Relaxed structures: Pnma MoGe2(100) on P4/mmm TiAl(101)

3 cells of MoGe2(100) on 6 of TiAl(101), with [001] along [010]; the film is strained by −1.7% and −4.6% in the plane and +2.8% along its normal. The learned potential PET-MAD placed the film on the substrate, for up to three pairs of terminations. DFT then relaxed up to 6 Å on each side of the interface, with the rest of the substrate held and the rest of the film rigid, and the same atoms of each slab alone.

The interface (30 Al, 48 Ge, 24 Mo and 30 Ti atoms), relaxed in r2SCAN+rVV10:
132
Lattice="8.4186 0 0 0 9.873 0 0 0 38.4" pbc="T T F"
Al 1.401 1.052 7.697
Al 4.207 1.052 7.697
Al 7.014 1.052 7.697
Al 1.401 5.988 7.697
Al 4.207 5.988 7.697
Al 7.014 5.988 7.697
Ti 2.805 3.506 7.818
Ti 5.611 3.506 7.818
Ti 8.417 3.506 7.818
Ti 2.805 8.443 7.818
Ti 5.611 8.443 7.818
Ti 8.417 8.443 7.818
Ti 2.805 0.156 10.098
Ti 5.611 0.156 10.098
Ti 8.418 0.156 10.098
Al 1.404 2.625 10.074
Al 4.21 2.625 10.074
Al 7.016 2.625 10.074
Ti 2.805 5.093 10.098
Ti 5.611 5.093 10.098
Ti 8.418 5.093 10.098
Al 1.404 7.562 10.074
Al 4.21 7.562 10.074
Al 7.016 7.562 10.074
Ti 0 1.746 12.387
Ti 2.806 1.746 12.387
Ti 5.612 1.746 12.387
Al 1.403 4.214 12.387
Al 4.209 4.214 12.387
Al 7.016 4.214 12.387
Ti 0 6.683 12.387
Ti 2.806 6.683 12.387
Ti 5.612 6.683 12.387
Al 1.403 9.151 12.387
Al 4.209 9.151 12.387
Al 7.016 9.151 12.387
Al 1.391 0.857 14.557
Al 4.244 0.864 14.604
Al 6.999 0.87 14.624
Ti 5.62 8.283 14.63
Ti 5.623 3.346 14.732
Al 4.204 5.783 14.741
Ti 0.011 8.228 14.704
Ti 2.781 8.214 14.682
Ti 0.026 3.281 14.807
Ti 2.782 3.279 14.777
Al 1.396 5.779 14.771
Al 7.024 5.79 14.758
Ti 2.73 0.11 16.727
Ti 0.091 0.115 16.799
Al 4.244 7.551 16.799
Ti 5.639 0.054 16.948
Al 4.248 2.405 16.875
Al 6.983 7.54 16.868
Al 6.988 2.423 16.956
Ti 2.759 4.967 17.135
Ti 0.04 4.971 17.186
Ti 5.629 4.909 17.305
Al 1.406 7.583 17.324
Al 1.41 2.469 17.429
Ge 3.964 0.125 18.873
Ge 7.273 0.116 18.993
Ge 3.892 3.567 19.029
Ge 3.916 6.559 18.991
Ge 7.326 3.591 19.137
Ge 7.301 6.542 19.095
Mo 1.387 0.158 19.487
Mo 5.601 1.82 19.945
Mo 1.349 6.631 19.907
Mo 1.353 3.503 19.958
Mo 5.597 8.321 19.971
Mo 5.587 5.075 20.222
Ge 3.102 1.768 20.628
Ge 3.085 8.37 20.608
Ge 3.119 5.078 20.846
Ge 8.14 1.751 21.046
Ge 8.146 8.389 21.034
Ge 8.095 5.076 21.212
Ge 5.935 0.135 21.936
Ge 5.928 3.387 22.055
Ge 5.93 6.756 22.059
Ge 2.386 0.132 22.396
Ge 2.401 6.761 22.447
Ge 2.404 3.387 22.452
Mo 8.416 0.136 23.16
Mo 4.208 1.752 23.161
Mo 0.017 3.404 23.199
Mo 4.211 5.07 23.227
Mo 0.017 6.745 23.197
Mo 4.204 8.387 23.16
Ge 6.624 1.764 23.939
Ge 6.623 8.38 23.939
Ge 6.635 5.071 23.952
Ge 1.678 1.79 24.419
Ge 1.678 5.08 24.419
Ge 1.678 8.371 24.419
Ge 3.883 0.123 25.216
Ge 3.883 3.413 25.216
Ge 3.883 6.704 25.216
Ge 7.367 0.134 25.655
Ge 7.367 3.425 25.655
Ge 7.367 6.716 25.655
Mo 1.344 0.134 26.413
Mo 5.562 1.777 26.402
Mo 1.344 3.425 26.413
Mo 5.562 5.068 26.402
Mo 1.344 6.715 26.413
Mo 5.562 8.359 26.402
Ge 3.157 1.777 27.177
Ge 3.157 5.068 27.177
Ge 3.157 8.359 27.177
Ge 8.081 1.778 27.672
Ge 8.081 5.069 27.672
Ge 8.081 8.36 27.672
Ge 5.933 0.131 28.456
Ge 5.933 3.422 28.456
Ge 5.933 6.713 28.456
Ge 2.402 0.132 28.893
Ge 2.402 3.423 28.893
Ge 2.402 6.714 28.893
Mo 4.248 1.776 29.541
Mo 4.248 5.067 29.541
Mo 4.248 8.358 29.541
Mo 0.004 0.131 29.634
Mo 0.004 3.422 29.634
Mo 0.004 6.713 29.634
Ge 6.597 1.774 30.503
Ge 6.597 5.066 30.503
Ge 6.597 8.357 30.503
Ge 1.862 1.78 30.751
Ge 1.862 5.071 30.751
Ge 1.862 8.362 30.751

The strained slab of Pnma MoGe2(100) alone (48 Ge and 24 Mo atoms), relaxed in r2SCAN+rVV10:
72
Lattice="8.4186 0 0 0 9.873 0 0 0 25.6" pbc="T T F"
Ge 3.761 0.123 6.811
Ge 3.761 3.414 6.811
Ge 3.761 6.705 6.811
Ge 7.391 0.123 7.032
Ge 7.391 3.414 7.032
Ge 7.391 6.705 7.032
Mo 1.336 0.123 8.013
Mo 5.574 1.768 7.991
Mo 1.336 3.414 8.013
Mo 5.575 5.059 7.991
Mo 1.336 6.705 8.013
Mo 5.574 8.35 7.991
Ge 3.164 1.769 8.682
Ge 3.164 5.06 8.682
Ge 3.164 8.351 8.682
Ge 8.046 1.769 9.115
Ge 8.046 5.06 9.115
Ge 8.046 8.351 9.115
Ge 5.906 0.122 9.959
Ge 5.906 3.413 9.959
Ge 5.906 6.704 9.959
Ge 2.405 0.124 10.42
Ge 2.405 3.415 10.42
Ge 2.405 6.706 10.42
Mo 0.009 0.125 11.187
Mo 4.217 1.767 11.186
Mo 0.009 3.416 11.187
Mo 4.217 5.058 11.186
Mo 0.009 6.707 11.187
Mo 4.217 8.349 11.186
Ge 6.625 1.768 11.92
Ge 6.625 5.059 11.92
Ge 6.625 8.351 11.92
Ge 1.676 1.778 12.408
Ge 1.676 5.069 12.408
Ge 1.676 8.36 12.408
Ge 3.88 0.111 13.205
Ge 3.88 3.402 13.205
Ge 3.88 6.693 13.205
Ge 7.365 0.122 13.645
Ge 7.365 3.413 13.645
Ge 7.365 6.704 13.645
Mo 1.342 0.122 14.402
Mo 5.56 1.765 14.391
Mo 1.342 3.413 14.402
Mo 5.56 5.056 14.391
Mo 1.342 6.704 14.402
Mo 5.56 8.347 14.391
Ge 3.155 1.765 15.166
Ge 3.155 5.056 15.166
Ge 3.155 8.347 15.166
Ge 8.078 1.766 15.661
Ge 8.078 5.057 15.661
Ge 8.078 8.348 15.661
Ge 5.93 0.119 16.445
Ge 5.93 3.41 16.445
Ge 5.93 6.701 16.445
Ge 2.4 0.12 16.882
Ge 2.4 3.411 16.882
Ge 2.4 6.702 16.882
Mo 4.245 1.764 17.53
Mo 4.245 5.055 17.53
Mo 4.245 8.346 17.53
Mo 0.002 0.119 17.623
Mo 0.002 3.41 17.623
Mo 0.002 6.701 17.623
Ge 6.594 1.763 18.493
Ge 6.594 5.054 18.493
Ge 6.594 8.345 18.493
Ge 1.86 1.769 18.741
Ge 1.86 5.06 18.741
Ge 1.86 8.351 18.741
